Relaxed structures from a DFT study of O on N's site in AlN (P63mc)

They can include metastable forms and reference structures, such as a clean host or a free molecule. Learned potentials proposed many of the starting structures, and made any amorphous part.

A periodic cell (Al80N79O, charge +1), relaxed in HSE06:
160
Lattice="-12.419 0 0 6.2095 -5.3776 9.9362 -1.5524 13.4439 0" pbc="T T T"
Al -6.21 1.791 -0.001
Al -3.107 1.791 0.001
Al -7.76 9.862 0
Al -4.658 9.859 0.009
Al -1.557 9.863 0
Al -6.212 12.549 0.01
Al -3.105 12.549 0.009
N -10.868 -0.896 1.897
N -7.761 -0.896 1.897
N -4.657 -0.897 1.902
N -1.554 -0.897 1.902
N -9.315 1.792 1.898
N -6.209 1.791 1.897
N -3.106 1.79 1.898
N -0.002 1.792 1.898
N -10.868 4.484 1.914
N -7.761 4.48 1.896
N -4.658 4.481 1.897
N -1.555 4.48 1.897
N -9.318 7.168 1.914
N -6.211 7.171 1.898
N -3.105 7.171 1.898
N 0.002 7.168 1.914
N -10.867 9.861 1.897
N -7.762 9.859 1.899
N -4.658 9.859 1.903
N -1.554 9.859 1.898
Al -10.868 6.274 2.394
Al -10.868 0.896 2.482
Al -7.76 0.896 2.482
Al -4.658 0.896 2.488
Al -1.556 0.896 2.486
Al -9.306 3.579 2.474
Al -6.207 3.581 2.481
Al -3.109 3.581 2.482
Al -0.01 3.579 2.475
Al -7.753 6.268 2.474
Al -4.658 6.272 2.48
Al -1.563 6.269 2.475
Al -9.315 8.974 2.475
Al -6.21 8.964 2.485
Al -3.107 8.964 2.485
Al -0.001 8.974 2.475
Al -10.867 11.657 2.481
Al -7.763 11.654 2.486
Al -4.658 11.652 2.49
Al -1.553 11.654 2.485
N -9.315 -1.79 4.38
N -6.214 -1.794 4.384
N -3.106 -1.793 4.387
N 0.002 -1.793 4.382
N -7.763 0.901 4.382
N -4.659 0.895 4.386
N -1.553 0.9 4.384
N 1.551 0.903 4.381
N -9.318 3.602 4.377
N -6.211 3.585 4.382
N -3.106 3.584 4.382
N 0.002 3.601 4.377
N -7.777 6.269 4.376
N -4.658 6.271 4.38
N -1.54 6.269 4.377
O 1.551 6.275 4.365
N -9.327 8.953 4.377
N -6.214 8.96 4.383
N -3.102 8.96 4.382
N 0.01 8.953 4.376
Al -7.763 -0.892 4.97
Al -4.658 -0.897 4.973
Al -1.553 -0.896 4.971
Al 1.552 -0.892 4.968
Al -9.313 1.79 4.967
Al -6.208 1.791 4.972
Al -3.108 1.79 4.973
Al -0.003 1.789 4.968
Al 1.551 4.423 4.98
Al -7.754 4.476 4.972
Al -4.658 4.478 4.97
Al -1.563 4.476 4.972
Al -9.264 7.2 4.979
Al -6.206 7.17 4.967
Al -3.111 7.17 4.967
Al -0.052 7.2 4.979
Al -7.76 9.863 4.969
Al -4.658 9.859 4.97
Al -1.556 9.863 4.968
Al 1.551 9.871 4.971
N 1.552 4.498 6.847
N -9.329 7.162 6.846
N 0.013 7.162 6.846
N -6.215 -3.589 6.864
N -3.105 -3.587 6.866
N 0.004 -3.59 6.862
N 3.104 -3.585 6.863
N -7.764 -0.895 6.868
N -4.659 -0.898 6.873
N -1.551 -0.897 6.869
N 1.552 -0.894 6.865
N -6.21 1.792 6.872
N -3.106 1.792 6.873
N 0.001 1.798 6.864
N 3.103 1.799 6.864
N -7.763 4.482 6.865
N -4.658 4.481 6.868
N -1.553 4.481 6.865
N -6.214 7.168 6.862
N -3.101 7.168 6.862
Al -6.212 -1.793 7.453
Al -3.104 -1.794 7.453
Al 0.001 -1.793 7.451
Al 3.103 -1.79 7.453
Al -7.764 0.898 7.453
Al -4.658 0.895 7.457
Al -1.552 0.896 7.453
Al 1.552 0.897 7.452
Al -6.209 3.585 7.455
Al -3.107 3.584 7.455
Al -0.005 3.586 7.455
Al 3.108 3.586 7.455
Al -7.76 6.271 7.454
Al -4.658 6.274 7.451
Al -1.555 6.271 7.454
Al 1.551 6.274 7.475
Al -6.21 8.962 7.452
Al -3.105 8.962 7.451
Al 0.002 8.966 7.454
Al 3.101 8.966 7.455
N -4.659 -4.481 9.349
N -1.552 -4.482 9.348
N 1.552 -4.486 9.346
N 4.655 -4.486 9.347
N 0.001 -1.795 9.348
N 3.103 -1.795 9.349
N 1.552 0.897 9.349
N 0.003 3.589 9.348
N 3.1 3.589 9.348
N -7.767 6.277 9.347
N -4.658 6.276 9.348
N -1.549 6.276 9.347
N -6.212 -1.794 9.354
N -3.106 -1.793 9.355
N -4.659 0.897 9.367
N -1.552 0.898 9.354
N 4.654 0.898 9.354
N -6.212 3.587 9.355
N -3.104 3.587 9.355
N 1.551 6.275 9.355
Al -6.212 -3.589 9.935
Al -3.104 -3.589 9.934
Al -4.658 -0.904 9.929
Al -1.549 -0.899 9.932
Al 1.551 -0.897 9.934
Al 4.652 -0.898 9.933
Al -6.217 1.796 9.93
Al -3.1 1.796 9.93
Al 0.003 1.794 9.935
Al 3.1 1.794 9.935
Al -4.658 4.486 9.934
Al -6.211 7.171 9.935
Al -3.105 7.172 9.935

A periodic cell (Al80N79O, charge -1), relaxed in HSE06:
160
Lattice="-12.419 0 0 6.2095 -5.3776 9.9362 -1.5524 13.4439 0" pbc="T T T"
Al -6.219 1.793 0.003
Al -3.124 1.795 0.025
Al -10.865 4.494 0.016
Al -4.661 4.487 0.007
Al -1.568 4.497 0.024
Al -12.421 7.175 0.008
Al -3.114 7.181 0.005
Al -10.86 9.859 0.004
Al -1.551 9.859 0.005
Al -9.311 12.542 0.003
Al -6.212 12.546 0
Al -3.109 12.542 0.009
N -6.221 7.102 1.788
N -4.605 9.899 1.792
N -10.864 -0.898 1.888
N -7.75 -0.911 1.901
N -4.662 -0.903 1.897
N -1.549 -0.898 1.904
N -9.317 1.787 1.889
N -6.212 1.79 1.901
N -3.117 1.793 1.917
N -0.003 1.796 1.888
N -10.862 4.491 1.912
N -7.765 4.472 1.893
N -4.658 4.484 1.902
N -1.564 4.489 1.917
N -9.311 7.176 1.895
N -3.116 7.179 1.903
N 0.001 7.172 1.905
N -7.719 9.835 1.9
N -10.847 9.855 1.902
N -1.547 9.853 1.9
Al -6.118 8.908 2.266
Al -10.872 0.896 2.47
Al -7.764 0.888 2.479
Al -4.666 0.885 2.495
Al -1.553 0.896 2.476
Al -9.313 3.581 2.479
Al -6.208 3.584 2.485
Al -3.115 3.588 2.497
Al -0.002 3.588 2.476
Al -10.859 6.285 2.495
Al -7.757 6.272 2.46
Al -4.673 6.287 2.516
Al -1.561 6.286 2.493
Al -9.286 8.968 2.512
Al -3.121 8.972 2.517
Al 0.008 8.968 2.491
Al -10.864 11.65 2.484
Al -7.753 11.627 2.514
Al -4.657 11.644 2.467
Al -1.548 11.646 2.481
O -5.548 8.569 3.879
N -9.323 -1.785 4.384
N -6.238 -1.794 4.402
N -3.124 -1.826 4.362
N 0.004 -1.79 4.378
N -7.77 0.899 4.376
N -4.665 0.874 4.392
N -1.556 0.88 4.379
N 1.55 0.902 4.373
N -9.305 3.597 4.377
N -6.208 3.573 4.382
N -3.099 3.565 4.391
N 0.004 3.585 4.379
N -4.641 6.217 4.413
N -7.738 6.3 4.356
N -1.543 6.274 4.387
N 1.57 6.289 4.392
N -9.312 8.99 4.401
N -3.06 8.979 4.413
N 0.012 8.97 4.386
Al -7.772 -0.892 4.977
Al -4.674 -0.937 4.979
Al -1.568 -0.926 4.952
Al 1.547 -0.892 4.963
Al -9.314 1.801 4.954
Al -6.215 1.783 4.969
Al -3.11 1.774 4.962
Al -0.006 1.789 4.957
Al -7.744 4.503 4.954
Al -4.652 4.46 4.983
Al -1.553 4.48 4.962
Al 1.558 4.491 4.957
Al -9.281 7.204 4.972
Al -6.197 7.249 4.957
Al -3.108 7.173 4.965
Al 0.006 7.18 4.966
Al -4.743 9.806 4.961
Al -1.541 9.863 4.981
Al 1.557 9.867 4.979
Al -7.73 9.851 5.146
N 3.1 1.803 6.848
N -3.087 -3.587 6.881
N 0.001 -3.581 6.88
N 3.074 -3.579 6.879
N -7.787 -0.866 6.878
N -4.671 -0.9 6.882
N -1.563 -0.906 6.852
N 1.544 -0.896 6.861
N -6.216 1.795 6.871
N -3.111 1.787 6.859
N -0.005 1.789 6.858
N -7.756 4.491 6.852
N -4.651 4.466 6.88
N -1.551 4.478 6.862
N 1.553 4.487 6.858
N -9.309 7.186 6.872
N -6.196 7.153 6.875
N -3.099 7.165 6.871
N -0.003 7.175 6.863
N -6.334 -3.51 7.049
Al -6.264 8.994 7.346
Al -1.564 0.883 7.427
Al 1.557 0.895 7.431
Al -3.101 3.577 7.45
Al 0.001 3.585 7.436
Al 3.114 3.592 7.428
Al -1.552 6.273 7.446
Al 1.555 6.287 7.431
Al -3.114 -1.804 7.452
Al -0.008 -1.792 7.45
Al 3.095 -1.788 7.462
Al -6.246 -1.742 7.514
Al -7.775 0.915 7.459
Al -4.662 0.896 7.453
Al -6.21 3.59 7.455
Al -7.754 6.284 7.451
Al -4.653 6.269 7.45
Al -3.107 8.96 7.452
Al -0.015 8.965 7.461
Al 3.049 8.97 7.512
N -4.669 -4.479 9.319
N -1.571 0.882 9.316
N 1.566 0.889 9.318
N -3.096 3.584 9.348
N 0.009 3.579 9.338
N 3.122 3.583 9.316
N -1.549 6.268 9.346
N 1.55 6.292 9.32
N -1.553 -4.488 9.357
N 1.541 -4.481 9.36
N 4.623 -4.49 9.4
N -6.219 -1.753 9.403
N -3.114 -1.792 9.354
N -0.004 -1.79 9.351
N 3.099 -1.791 9.363
N -4.659 0.905 9.353
N 4.65 0.909 9.359
N -6.206 3.588 9.354
N -7.767 6.273 9.351
N -4.652 6.27 9.354
Al -6.217 -3.58 9.904
Al -3.122 -3.596 9.914
Al -1.56 -0.902 9.931
Al -3.103 1.795 9.934
Al -0.004 1.756 9.867
Al -1.547 4.479 9.928
Al 1.581 4.499 9.869
Al -6.209 7.182 9.914

A periodic cell (Al80N79O, charge +1), relaxed in DD-r2SCAN (23.6% exact exchange):
160
Lattice="-12.3744 0 0 6.1872 -5.3583 9.9012 -1.5468 13.3956 0" pbc="T T T"
Al -3.095 1.785 0
Al -7.732 9.827 -0.001
Al -4.641 9.824 0.009
Al -1.551 9.827 -0.001
Al -6.189 12.504 0.009
Al -3.094 12.504 0.009
N -10.829 -0.893 1.889
N -7.733 -0.893 1.89
N -4.641 -0.894 1.895
N -1.548 -0.894 1.895
N -9.281 1.786 1.891
N -6.186 1.785 1.89
N -3.095 1.784 1.89
N -0.002 1.786 1.891
N -10.828 4.469 1.906
N -7.733 4.464 1.889
N -4.641 4.465 1.889
N -1.549 4.464 1.889
N -9.285 7.142 1.907
N -6.188 7.146 1.891
N -3.094 7.146 1.891
N 0.003 7.142 1.907
N -10.828 9.825 1.889
N -7.734 9.824 1.891
N -4.641 9.824 1.895
N -1.548 9.824 1.891
Al -10.828 6.251 2.386
Al -10.828 0.892 2.472
Al -7.732 0.893 2.473
Al -4.641 0.892 2.478
Al -1.55 0.892 2.477
Al -9.272 3.567 2.465
Al -6.184 3.569 2.472
Al -3.098 3.569 2.472
Al -0.01 3.567 2.466
Al -7.725 6.246 2.465
Al -4.641 6.249 2.471
Al -1.557 6.246 2.466
Al -9.281 8.941 2.466
Al -6.187 8.932 2.476
Al -3.095 8.932 2.476
Al -0.001 8.942 2.466
Al -10.828 11.615 2.472
Al -7.735 11.612 2.477
Al -4.641 11.61 2.481
Al -1.547 11.612 2.476
O 1.546 6.252 4.349
N -9.282 -1.784 4.364
N -6.191 -1.787 4.368
N -3.094 -1.787 4.371
N 0.002 -1.786 4.366
N -7.735 0.898 4.366
N -4.642 0.892 4.37
N -1.547 0.896 4.368
N 1.546 0.9 4.365
N -9.285 3.589 4.361
N -6.188 3.572 4.365
N -3.094 3.571 4.366
N 0.002 3.589 4.361
N -7.749 6.247 4.361
N -4.641 6.248 4.364
N -1.533 6.246 4.361
N -9.293 8.92 4.361
N -6.192 8.928 4.367
N -3.091 8.928 4.366
N 0.011 8.921 4.36
Al -9.279 1.783 4.949
Al -6.183 7.144 4.949
Al -3.099 7.144 4.949
Al -1.55 9.828 4.95
Al -7.735 -0.889 4.952
Al -4.641 -0.894 4.955
Al -1.547 -0.893 4.952
Al 1.546 -0.889 4.95
Al -6.186 1.785 4.954
Al -3.097 1.784 4.954
Al -0.003 1.783 4.95
Al 1.546 4.408 4.961
Al -7.726 4.46 4.954
Al -4.641 4.462 4.951
Al -1.557 4.46 4.954
Al -9.232 7.174 4.961
Al -0.051 7.174 4.961
Al -7.732 9.828 4.951
Al -4.641 9.823 4.952
Al 1.546 9.836 4.953
N -6.192 -3.576 6.839
N -3.094 -3.574 6.842
N 0.004 -3.577 6.837
N 3.093 -3.572 6.838
N -7.736 -0.892 6.843
N -4.642 -0.894 6.848
N -1.546 -0.893 6.844
N 1.547 -0.891 6.84
N -6.187 1.786 6.847
N -3.095 1.785 6.848
N 0.001 1.792 6.839
N 3.092 1.792 6.839
N -7.735 4.466 6.84
N -4.641 4.465 6.843
N -1.547 4.465 6.841
N 1.546 4.482 6.821
N -9.295 7.136 6.821
N -6.192 7.142 6.837
N -3.09 7.142 6.837
N 0.013 7.136 6.82
Al -6.19 -1.787 7.426
Al -3.093 -1.787 7.426
Al 0.001 -1.787 7.424
Al 3.092 -1.783 7.426
Al -7.736 0.894 7.426
Al -4.641 0.892 7.43
Al -1.546 0.893 7.426
Al 1.546 0.894 7.425
Al -6.186 3.572 7.428
Al -3.096 3.571 7.428
Al -0.005 3.573 7.428
Al 3.097 3.573 7.428
Al -7.732 6.248 7.428
Al -1.55 6.248 7.428
Al -4.641 6.252 7.424
Al 1.546 6.252 7.448
Al -6.188 8.93 7.425
Al -3.093 8.93 7.425
Al 0.002 8.934 7.428
Al 3.09 8.934 7.428
N -4.642 -4.465 9.315
N -1.546 -4.466 9.314
N 1.547 -4.47 9.313
N 4.638 -4.47 9.314
N -6.189 -1.788 9.321
N -3.094 -1.786 9.321
N 0.001 -1.788 9.315
N 3.092 -1.788 9.316
N -4.642 0.894 9.334
N -1.546 0.895 9.321
N 1.546 0.894 9.316
N 4.638 0.895 9.321
N -6.19 3.574 9.322
N -3.093 3.574 9.322
N 0.003 3.576 9.315
N 3.089 3.576 9.314
N -7.739 6.254 9.313
N -4.641 6.254 9.314
N -1.543 6.254 9.313
N 1.546 6.252 9.321
Al -6.189 -3.576 9.899
Al -3.093 -3.576 9.898
Al 0 -3.574 9.9
Al -4.641 -0.901 9.893
Al -1.544 -0.896 9.896
Al 1.546 -0.894 9.899
Al 4.636 -0.895 9.897
Al -6.194 1.79 9.894
Al -3.088 1.789 9.894
Al 0.003 1.788 9.899
Al 3.089 1.788 9.899
Al -4.641 4.47 9.898
Al -6.188 7.146 9.899
Al -3.094 7.146 9.9

A periodic cell (Al80N79O, charge -1), relaxed in DD-r2SCAN (23.6% exact exchange):
160
Lattice="-12.3744 0 0 6.1872 -5.3583 9.9012 -1.5468 13.3956 0" pbc="T T T"
Al -6.194 1.784 0.004
Al -3.11 1.787 0.026
Al -10.823 4.476 0.017
Al -4.642 4.469 0.007
Al -1.56 4.48 0.025
Al -12.374 7.148 0.008
Al -3.1 7.154 0.005
Al -10.818 9.822 0.005
Al -1.542 9.822 0.005
Al -9.275 12.495 0.004
Al -6.187 12.499 0.001
Al -3.095 12.496 0.01
N -6.195 7.074 1.781
N -4.585 9.861 1.786
N -10.822 -0.896 1.881
N -7.72 -0.91 1.896
N -4.642 -0.902 1.891
N -1.541 -0.897 1.898
N -9.281 1.78 1.882
N -6.187 1.782 1.895
N -3.103 1.785 1.911
N -0.001 1.788 1.882
N -10.82 4.473 1.906
N -7.734 4.455 1.887
N -4.639 4.465 1.895
N -1.556 4.472 1.911
N -9.274 7.149 1.889
N 0.004 7.144 1.899
N -3.102 7.152 1.897
N -10.805 9.818 1.896
N -7.687 9.798 1.894
N -1.538 9.816 1.893
Al -6.092 8.873 2.256
Al -10.83 0.891 2.462
Al -7.734 0.883 2.47
Al -4.646 0.88 2.487
Al -1.545 0.891 2.468
Al -9.277 3.566 2.471
Al -6.183 3.57 2.477
Al -3.101 3.573 2.489
Al 0 3.573 2.467
Al -7.725 6.248 2.452
Al -10.817 6.261 2.486
Al -4.652 6.261 2.506
Al -1.552 6.261 2.485
Al -9.249 8.934 2.505
Al -3.105 8.938 2.508
Al 0.011 8.934 2.483
Al -10.822 11.607 2.476
Al -7.722 11.584 2.506
Al -4.638 11.599 2.459
Al -1.54 11.603 2.472
O -5.532 8.539 3.863
N -3.111 -1.822 4.347
N -7.707 6.278 4.342
N -9.287 -1.78 4.37
N -6.213 -1.789 4.388
N 0.006 -1.786 4.363
N -7.739 0.894 4.361
N -4.646 0.869 4.377
N -1.548 0.875 4.364
N 1.547 0.897 4.358
N -9.269 3.583 4.362
N -6.182 3.56 4.367
N -3.086 3.551 4.376
N 0.006 3.571 4.364
N -4.621 6.194 4.397
N -1.534 6.249 4.371
N 1.567 6.265 4.376
N -3.048 8.944 4.398
N 0.015 8.936 4.371
N -9.274 8.956 4.388
Al -1.561 -0.925 4.935
Al 1.544 -0.891 4.946
Al -9.278 1.793 4.937
Al -3.096 1.766 4.945
Al -0.003 1.78 4.94
Al -7.713 4.487 4.938
Al -1.545 4.462 4.945
Al 1.555 4.473 4.94
Al -3.093 7.146 4.949
Al -6.171 7.225 4.94
Al 0.009 7.153 4.949
Al -4.73 9.766 4.945
Al -7.742 -0.89 4.961
Al -4.654 -0.935 4.963
Al -6.19 1.776 4.953
Al -4.633 4.445 4.966
Al -9.246 7.176 4.956
Al -1.535 9.826 4.964
Al 1.554 9.83 4.962
Al -7.705 9.819 5.137
N -1.555 -0.904 6.828
N 1.541 -0.894 6.837
N -6.191 1.787 6.847
N -3.097 1.779 6.835
N -0.002 1.781 6.834
N 3.092 1.795 6.824
N -7.725 4.474 6.829
N -1.542 4.46 6.838
N 1.551 4.469 6.834
N -3.085 7.138 6.847
N -0.001 7.148 6.84
N -9.273 7.159 6.849
N -3.07 -3.574 6.859
N 0.004 -3.57 6.856
N 3.065 -3.567 6.856
N -7.757 -0.863 6.855
N -4.652 -0.898 6.859
N -4.632 4.449 6.856
N -6.171 7.123 6.851
N -6.315 -3.495 7.029
Al -6.24 8.962 7.309
Al -3.1 -1.799 7.427
Al -0.006 -1.787 7.424
Al 3.086 -1.783 7.436
Al -7.745 0.911 7.434
Al -4.642 0.891 7.427
Al -1.556 0.878 7.401
Al 1.554 0.891 7.405
Al -6.184 3.576 7.429
Al -3.087 3.563 7.424
Al 0.004 3.57 7.411
Al 3.106 3.578 7.402
Al -4.633 6.245 7.425
Al -1.544 6.248 7.421
Al -7.723 6.26 7.425
Al 1.552 6.263 7.406
Al -3.093 8.926 7.426
Al -0.013 8.931 7.436
Al -6.222 -1.735 7.49
Al 3.038 8.936 7.488
N -4.65 -4.464 9.284
N -1.544 -4.473 9.325
N 1.538 -4.467 9.328
N -3.1 -1.786 9.322
N -0.001 -1.785 9.318
N 3.091 -1.786 9.33
N -4.64 0.901 9.321
N -1.563 0.877 9.284
N 1.564 0.884 9.286
N 4.636 0.904 9.327
N -6.181 3.574 9.322
N -3.082 3.57 9.315
N 0.012 3.564 9.306
N 3.114 3.568 9.284
N -7.736 6.249 9.319
N -4.632 6.246 9.322
N -1.541 6.243 9.314
N 1.547 6.267 9.288
N 4.608 -4.475 9.368
N -6.194 -1.747 9.371
Al -0.001 1.748 9.832
Al 1.579 4.481 9.835
Al -6.191 -3.569 9.869
Al -3.109 -3.585 9.878
Al -1.552 -0.9 9.897
Al -3.089 1.787 9.9
Al -1.538 4.461 9.893
Al -6.184 7.156 9.879

A periodic cell (Al80N79O, charge +1), relaxed in r2SCAN:
160
Lattice="-12.4284 0 0 6.2142 -5.3816 9.9578 -1.5535 13.4541 0" pbc="T T T"
Al -6.214 1.792 0
Al -3.109 1.792 0.001
Al -7.766 9.87 0
Al -4.661 9.867 0.009
Al -1.557 9.87 0
Al -12.429 12.558 -0.001
Al -9.321 12.559 -0.001
Al -6.216 12.559 0.009
Al -3.107 12.558 0.009
N -10.876 -0.897 1.899
N -7.767 -0.897 1.899
N -4.661 -0.898 1.904
N -1.555 -0.898 1.904
N -9.322 1.794 1.901
N -6.213 1.792 1.9
N -3.108 1.792 1.9
N -0.002 1.794 1.901
N -10.876 4.488 1.916
N -7.766 4.484 1.899
N -4.661 4.484 1.899
N -1.556 4.484 1.899
N -9.325 7.174 1.916
N -6.215 7.177 1.901
N -3.107 7.177 1.901
N 0.002 7.174 1.916
N -10.875 9.868 1.899
N -7.768 9.866 1.901
N -4.661 9.867 1.905
N -1.555 9.866 1.901
Al -10.875 6.278 2.4
Al -10.876 0.896 2.488
Al -7.766 0.896 2.488
Al -4.661 0.896 2.493
Al -1.557 0.896 2.491
Al -9.313 3.582 2.48
Al -6.211 3.584 2.487
Al -3.111 3.584 2.488
Al -0.01 3.582 2.481
Al -7.759 6.273 2.48
Al -4.661 6.277 2.486
Al -1.563 6.273 2.481
Al -9.322 8.98 2.481
Al -6.214 8.971 2.491
Al -3.109 8.971 2.491
Al -0.001 8.98 2.481
Al -10.875 11.666 2.487
Al -7.768 11.663 2.491
Al -4.662 11.661 2.496
Al -1.554 11.663 2.491
N -9.322 -1.792 4.388
N -6.218 -1.795 4.392
N -3.108 -1.794 4.394
N 0.002 -1.794 4.39
N -7.769 0.902 4.39
N -4.662 0.896 4.393
N -1.554 0.9 4.392
N 1.553 0.903 4.389
N -9.325 3.604 4.385
N -6.215 3.588 4.39
N -3.107 3.587 4.39
N 0.002 3.604 4.385
N -7.782 6.274 4.385
N -4.661 6.276 4.388
N -1.541 6.274 4.385
O 1.553 6.279 4.374
N -9.334 8.96 4.385
N -6.218 8.967 4.391
N -3.105 8.967 4.39
N 0.01 8.96 4.384
Al -7.769 -0.893 4.981
Al -4.662 -0.897 4.983
Al -1.554 -0.897 4.982
Al 1.553 -0.893 4.98
Al -9.32 1.791 4.979
Al -6.213 1.792 4.983
Al -3.11 1.791 4.983
Al -0.003 1.79 4.979
Al 1.553 4.426 4.992
Al -7.759 4.479 4.984
Al -4.661 4.481 4.981
Al -1.564 4.479 4.984
Al -9.271 7.206 4.991
Al -6.21 7.176 4.978
Al -3.113 7.176 4.978
Al -0.053 7.206 4.991
Al -7.766 9.871 4.98
Al -4.661 9.866 4.981
Al -1.557 9.871 4.979
Al 1.553 9.878 4.983
N -6.219 -3.592 6.878
N -3.107 -3.59 6.88
N 0.004 -3.592 6.876
N 3.106 -3.588 6.877
N -7.769 -0.896 6.881
N -4.662 -0.898 6.885
N -1.552 -0.897 6.882
N 1.553 -0.895 6.878
N -6.214 1.794 6.885
N -3.108 1.793 6.885
N 0.001 1.8 6.878
N 3.105 1.8 6.877
N -7.768 4.485 6.879
N -4.661 4.484 6.881
N -1.554 4.484 6.879
N 1.553 4.501 6.86
N -9.335 7.168 6.86
N -6.219 7.174 6.875
N -3.104 7.173 6.875
N 0.013 7.167 6.859
Al -6.217 -1.794 7.469
Al -3.107 -1.795 7.469
Al 0.001 -1.794 7.468
Al 3.105 -1.791 7.47
Al -7.769 0.898 7.469
Al -4.662 0.895 7.473
Al -1.553 0.897 7.469
Al 1.553 0.897 7.468
Al -6.213 3.587 7.471
Al -3.11 3.587 7.471
Al -0.005 3.588 7.472
Al 3.111 3.589 7.471
Al -7.766 6.275 7.471
Al -4.661 6.279 7.468
Al -1.557 6.275 7.471
Al 1.553 6.279 7.491
Al -6.215 8.969 7.469
Al -3.107 8.969 7.468
Al 0.002 8.974 7.471
Al 3.103 8.974 7.471
N -4.662 -4.485 9.368
N -1.553 -4.485 9.367
N 1.554 -4.489 9.365
N 4.658 -4.489 9.366
N -6.216 -1.795 9.373
N -3.108 -1.794 9.373
N 0.001 -1.796 9.367
N 3.106 -1.796 9.368
N -4.662 0.898 9.385
N -1.553 0.899 9.373
N 1.553 0.898 9.368
N 4.658 0.899 9.373
N -6.217 3.59 9.374
N -3.106 3.589 9.374
N 0.003 3.591 9.367
N 3.103 3.592 9.367
N -7.772 6.281 9.366
N -4.661 6.281 9.367
N -1.55 6.281 9.366
N 1.553 6.279 9.373
Al -6.216 -3.591 9.957
Al -3.107 -3.591 9.956
Al -4.662 -0.904 9.95
Al -1.55 -0.899 9.954
Al 1.553 -0.898 9.956
Al 4.656 -0.899 9.955
Al -6.221 1.797 9.951
Al -3.102 1.797 9.951
Al 0.003 1.795 9.956
Al 3.103 1.795 9.957
Al -4.661 4.489 9.956

A periodic cell (Al80N79O, charge -1), relaxed in r2SCAN:
160
Lattice="-12.4284 0 0 6.2142 -5.3816 9.9578 -1.5535 13.4541 0" pbc="T T T"
Al -6.221 1.792 0.005
Al -3.123 1.795 0.027
Al -10.87 4.496 0.018
Al -4.662 4.488 0.007
Al -1.566 4.499 0.026
Al -12.428 7.179 0.009
Al -9.317 7.176 -0.001
Al -3.113 7.184 0.005
Al -10.865 9.865 0.006
Al -1.548 9.865 0.006
Al -9.315 12.55 0.005
Al -6.214 12.554 0.001
Al -3.109 12.55 0.012
N -6.222 7.105 1.791
N -4.605 9.904 1.796
N -10.869 -0.9 1.891
N -7.753 -0.914 1.906
N -4.662 -0.906 1.9
N -1.547 -0.901 1.908
N -9.321 1.787 1.892
N -6.213 1.789 1.905
N -3.117 1.793 1.921
N 0 1.796 1.892
N -10.867 4.492 1.916
N -7.767 4.474 1.896
N -4.659 4.485 1.905
N -1.562 4.491 1.92
N -9.314 7.18 1.899
N -3.116 7.182 1.906
N 0.004 7.175 1.909
N -7.722 9.842 1.902
N -10.852 9.861 1.906
N -1.545 9.859 1.903
Al -6.121 8.913 2.267
Al -10.877 0.895 2.477
Al -7.767 0.887 2.485
Al -4.666 0.883 2.502
Al -1.551 0.894 2.483
Al -9.317 3.582 2.486
Al -6.21 3.585 2.492
Al -3.114 3.588 2.504
Al 0.001 3.589 2.483
Al -10.864 6.288 2.501
Al -7.759 6.275 2.467
Al -4.672 6.288 2.52
Al -1.559 6.288 2.5
Al -9.289 8.973 2.519
Al -3.119 8.977 2.522
Al 0.011 8.973 2.498
Al -7.755 11.634 2.52
Al -10.869 11.657 2.491
Al -4.657 11.65 2.474
Al -1.546 11.653 2.488
O -5.571 8.586 3.888
N -9.326 -1.789 4.394
N -6.238 -1.799 4.411
N -3.124 -1.828 4.371
N 0.006 -1.794 4.387
N -7.772 0.898 4.386
N -4.666 0.873 4.401
N -1.554 0.88 4.388
N 1.554 0.9 4.383
N -9.309 3.598 4.386
N -6.209 3.576 4.391
N -3.1 3.568 4.4
N 0.006 3.587 4.388
N -4.644 6.225 4.42
N -7.742 6.304 4.366
N -1.542 6.277 4.395
N 1.574 6.292 4.4
N -9.312 8.995 4.411
N -3.065 8.983 4.421
N 0.015 8.975 4.395
Al -7.775 -0.895 4.989
Al -4.674 -0.939 4.992
Al -1.566 -0.928 4.965
Al 1.551 -0.895 4.976
Al -9.318 1.8 4.967
Al -6.217 1.783 4.982
Al -3.11 1.774 4.974
Al -0.003 1.788 4.969
Al -7.748 4.505 4.967
Al -4.653 4.466 4.995
Al -1.552 4.482 4.975
Al 1.562 4.493 4.97
Al -9.286 7.207 4.985
Al -3.107 7.177 4.978
Al 0.009 7.184 4.979
Al -6.202 7.257 4.971
Al -4.751 9.812 4.977
Al -1.542 9.868 4.992
Al 1.562 9.872 4.991
Al -7.735 9.86 5.167
N -3.082 -3.588 6.898
N 0.003 -3.586 6.893
N 3.079 -3.583 6.893
N -7.79 -0.868 6.892
N -4.672 -0.902 6.897
N -1.561 -0.908 6.866
N 1.548 -0.898 6.875
N -6.218 1.795 6.885
N -3.11 1.787 6.873
N -0.002 1.789 6.872
N 3.105 1.803 6.863
N -7.76 4.493 6.867
N -4.652 4.469 6.894
N -1.549 4.48 6.876
N 1.557 4.489 6.872
N -9.313 7.19 6.887
N -6.199 7.152 6.891
N -3.099 7.169 6.885
N -0.001 7.179 6.878
N -6.342 -3.511 7.067
Al -6.267 9 7.35
Al -1.562 0.883 7.445
Al 1.561 0.894 7.448
Al 3.119 3.593 7.446
Al 1.559 6.29 7.449
Al -3.113 -1.806 7.472
Al -0.006 -1.796 7.468
Al 3.101 -1.792 7.479
Al -6.249 -1.744 7.534
Al -7.778 0.914 7.476
Al -4.662 0.895 7.471
Al -6.211 3.592 7.472
Al -3.101 3.579 7.467
Al 0.004 3.586 7.454
Al -7.757 6.286 7.47
Al -4.653 6.272 7.469
Al -1.551 6.276 7.464
Al -3.106 8.965 7.471
Al -0.013 8.97 7.479
Al 3.052 8.975 7.532
N -4.67 -4.484 9.335
N -1.569 0.881 9.336
N 1.57 0.888 9.338
N 3.127 3.584 9.337
N 1.553 6.295 9.34
N -1.551 -4.493 9.378
N 1.545 -4.486 9.379
N 4.628 -4.495 9.421
N -6.221 -1.755 9.424
N -3.114 -1.794 9.375
N -0.001 -1.793 9.37
N 3.104 -1.794 9.382
N -4.66 0.905 9.373
N 4.656 0.908 9.379
N -6.208 3.589 9.374
N -3.096 3.585 9.367
N 0.011 3.58 9.358
N -7.77 6.276 9.372
N -4.652 6.273 9.374
N -1.548 6.271 9.366
Al -6.218 -3.585 9.927
Al -3.123 -3.601 9.935
Al -0.001 1.756 9.89
Al -1.546 4.481 9.949
Al 1.585 4.501 9.892
Al -6.211 7.187 9.936
Al -1.558 -0.904 9.955
